Relaxed structures: Fm-3m Pt(111) on R-3c Zr3O(0001)

4 cells of Pt(111) on 1 of Zr3O(0001), with [01-1] along [1-210]; the film is strained by +1.4% and +1.4% in the plane and −1.7% along its normal. The learned potential PET-MAD placed the film on the substrate, for up to three pairs of terminations. DFT then relaxed up to 6 Å on each side of the interface, with the rest of the substrate held and the rest of the film rigid, and the same atoms of each slab alone.

The interface (O5Pt24Zr15), relaxed in r2SCAN+rVV10:
44
Lattice="5.6436 0 0 -2.8218 4.8875 0 0 0 38.4" pbc="T T F"
O 2.824 1.626 6.823
Zr 3.704 0.042 7.827
Zr 1.01 1.647 7.832
Zr 3.751 3.182 7.834
O 0.004 3.254 9.105
Zr -0.888 1.625 10.351
Zr 1.851 3.298 10.358
Zr -0.966 4.83 10.354
O 0 0 11.638
Zr 3.785 0.039 12.933
Zr 0.963 1.591 12.933
Zr 3.718 3.258 12.933
O 2.823 1.641 14.233
Zr 1.938 0.02 15.532
Zr -0.964 1.696 15.537
Zr 1.852 3.238 15.538
O 0 3.285 16.843
Zr 3.715 0.067 18.102
Zr 0.982 1.677 18.105
Zr 3.76 3.256 18.098
Pt 2.826 1.76 20.255
Pt -0.145 1.767 20.386
Pt 1.492 4.086 20.401
Pt -1.358 4.349 20.353
Pt -0.001 0.147 22.671
Pt 2.856 0.146 22.668
Pt 1.392 2.545 22.675
Pt -1.444 2.621 22.674
Pt 1.404 0.956 24.916
Pt 4.224 0.975 24.915
Pt -0.013 3.409 24.915
Pt 2.797 3.413 24.917
Pt -0.038 1.796 27.12
Pt 2.784 1.796 27.12
Pt -1.449 4.24 27.12
Pt 1.373 4.24 27.12
Pt -0.038 0.168 29.329
Pt 2.784 0.168 29.329
Pt -1.449 2.612 29.329
Pt 1.373 2.612 29.329
Pt 1.37 0.987 31.577
Pt 4.192 0.987 31.577
Pt -0.041 3.43 31.577
Pt 2.781 3.43 31.577

The strained slab of Fm-3m Pt(111) alone (Pt24), relaxed in r2SCAN+rVV10:
24
Lattice="5.6436 0 0 -2.8218 4.8875 0 0 0 25.6" pbc="T T F"
Pt 0.021 1.897 7.256
Pt 2.842 1.897 7.256
Pt -1.39 4.341 7.256
Pt 1.431 4.341 7.256
Pt 0.014 0.265 9.508
Pt 2.836 0.265 9.508
Pt -1.397 2.709 9.508
Pt 1.425 2.709 9.508
Pt 1.397 1.092 11.709
Pt 4.218 1.092 11.709
Pt -0.014 3.536 11.709
Pt 2.807 3.536 11.709
Pt -0.021 1.909 13.904
Pt 2.801 1.909 13.904
Pt -1.432 4.353 13.904
Pt 1.39 4.353 13.904
Pt -0.022 0.282 16.113
Pt 2.8 0.282 16.113
Pt -1.433 2.726 16.113
Pt 1.389 2.726 16.113
Pt 1.386 1.1 18.361
Pt 4.208 1.1 18.361
Pt -0.024 3.544 18.361
Pt 2.797 3.544 18.361
